Relaxed structures: BaCuGaP2

In BaCuGaP2, every Ba atom was replaced by Ca or Sr. Each began in the structure of BaCuGaP2, and the atoms and the lattice relaxed within its symmetry.

SrCuGaP2 (I-4m2), held on the lattice of BaCuGaP2, relaxed in PBEsol (ABINIT):
{"group": "I-4m2", "cell": {"a": 3.902, "c": 13.057}, "sites": [["Cu", "2d", 0, 0.5, 0.75], ["Ga", "2c", 0, 0.5, 0.25], ["P", "4e", 0, 0, 0.1356], ["Sr", "2b", 0, 0, 0.5]]}
